Relaxed crystal structures

Ti5C4N (R-3m), relaxed in r2SCAN+rVV10:
{"group": "R-3m", "cell": {"a": 3.044, "c": 37.203}, "sites": [["Ti", "3a", 0, 0, 0], ["Ti", "6c", 0, 0, 0.2005], ["Ti", "6c", 0, 0, 0.3997], ["C", "6c", 0, 0, 0.1011], ["C", "6c", 0, 0, 0.2997], ["N", "3b", 0, 0, 0.5]]}

Zr8C4N3 (C2/m), relaxed in r2SCAN+rVV10:
{"group": "C2/m", "cell": {"a": 9.289, "b": 9.3, "c": 6.57, "beta": 134.91}, "sites": [["Zr", "4g", 0, 0.2441, 0], ["Zr", "4h", 0, 0.2517, 0.5], ["Zr", "4i", 0.2433, 0, 0.4865], ["Zr", "4i", 0.2442, 0, 0.9988], ["C", "2a", 0, 0, 0], ["C", "2d", 0, 0.5, 0.5], ["C", "4e", 0.25, 0.25, 0], ["N", "2c", 0, 0, 0.5], ["N", "4f", 0.25, 0.25, 0.5]]}

Zr8C4N3 (P4332), relaxed in r2SCAN+rVV10:
{"group": "P4_332", "cell": {"a": 9.312}, "sites": [["Zr", "8c", 0.3767, 0.3767, 0.3767], ["Zr", "24e", 0.1363, 0.3733, 0.1211], ["C", "4a", 0.125, 0.125, 0.125], ["C", "12d", 0.125, 0.6269, 0.6231], ["N", "12d", 0.125, 0.3753, 0.8747]]}

Ti4MoC4N (R-3m), relaxed in r2SCAN+rVV10:
{"group": "R-3m", "cell": {"a": 3.039, "c": 37.364}, "sites": [["Ti", "6c", 0, 0, 0.1999], ["Ti", "6c", 0, 0, 0.4006], ["Mo", "3a", 0, 0, 0], ["C", "6c", 0, 0, 0.1009], ["C", "6c", 0, 0, 0.2994], ["N", "3b", 0, 0, 0.5]]}

Ti4CN (P21/c), relaxed in r2SCAN+rVV10:
{"group": "P2_1/c", "cell": {"a": 5.84, "b": 4.959, "c": 5.841, "beta": 116.5}, "sites": [["Ti", "4e", 0.1539, 0.2016, 0.3551], ["Ti", "4e", 0.3562, 0.7023, 0.6531], ["C", "2a", 0, 0, 0], ["N", "2d", 0.5, 0, 0.5]]}

Ti4CN (Imma), relaxed in r2SCAN+rVV10:
{"group": "Imma", "cell": {"a": 5.984, "b": 6.023, "c": 8.488}, "sites": [["Ti", "8h", 0, 0.0113, 0.246], ["Ti", "8i", 0.2433, 0.25, 0.0053], ["C", "4a", 0, 0, 0], ["N", "4c", 0.25, 0.25, 0.25]]}

Ti8C3N4 (C2/m), relaxed in r2SCAN+rVV10:
{"group": "C2/m", "cell": {"a": 8.516, "b": 8.522, "c": 6.016, "beta": 134.93}, "sites": [["Ti", "4g", 0, 0.248, 0], ["Ti", "4h", 0, 0.2574, 0.5], ["Ti", "4i", 0.2572, 0, 0.4991], ["Ti", "4i", 0.2583, 0, 0.0144], ["C", "2a", 0, 0, 0], ["C", "4e", 0.25, 0.25, 0], ["N", "2b", 0, 0.5, 0], ["N", "2d", 0, 0.5, 0.5], ["N", "4f", 0.25, 0.25, 0.5]]}

Ti8C3N4 (P4332), relaxed in r2SCAN+rVV10:
{"group": "P4_332", "cell": {"a": 8.529}, "sites": [["Ti", "8c", 0.3776, 0.3776, 0.3776], ["Ti", "24e", 0.1379, 0.3727, 0.1204], ["N", "4a", 0.125, 0.125, 0.125], ["C", "12d", 0.125, 0.6283, 0.6217], ["N", "12d", 0.125, 0.3744, 0.8756]]}

Hf4CN (I41md), relaxed in r2SCAN+rVV10:
{"group": "I4_1md", "cell": {"a": 7.568, "c": 6.579}, "sites": [["Hf", "8b", 0, 0.2026, 0], ["Hf", "8b", 0, 0.2045, 0.4934], ["C", "4a", 0, 0, 0.7428], ["N", "4a", 0, 0, 0.251]]}

Hf4CN (Cmmm), relaxed in r2SCAN+rVV10:
{"group": "Cmmm", "cell": {"a": 7.56, "b": 7.567, "c": 3.292}, "sites": [["Hf", "4g", 0.2967, 0, 0], ["Hf", "4j", 0, 0.2045, 0.5], ["C", "2a", 0, 0, 0], ["N", "2c", 0.5, 0, 0.5]]}

Hf2N (Pnnm), relaxed in r2SCAN+rVV10:
{"group": "Pnnm", "cell": {"a": 5.474, "b": 5.17, "c": 3.221}, "sites": [["Hf", "4g", 0.3228, 0.2686, 0], ["N", "2a", 0, 0, 0]]}
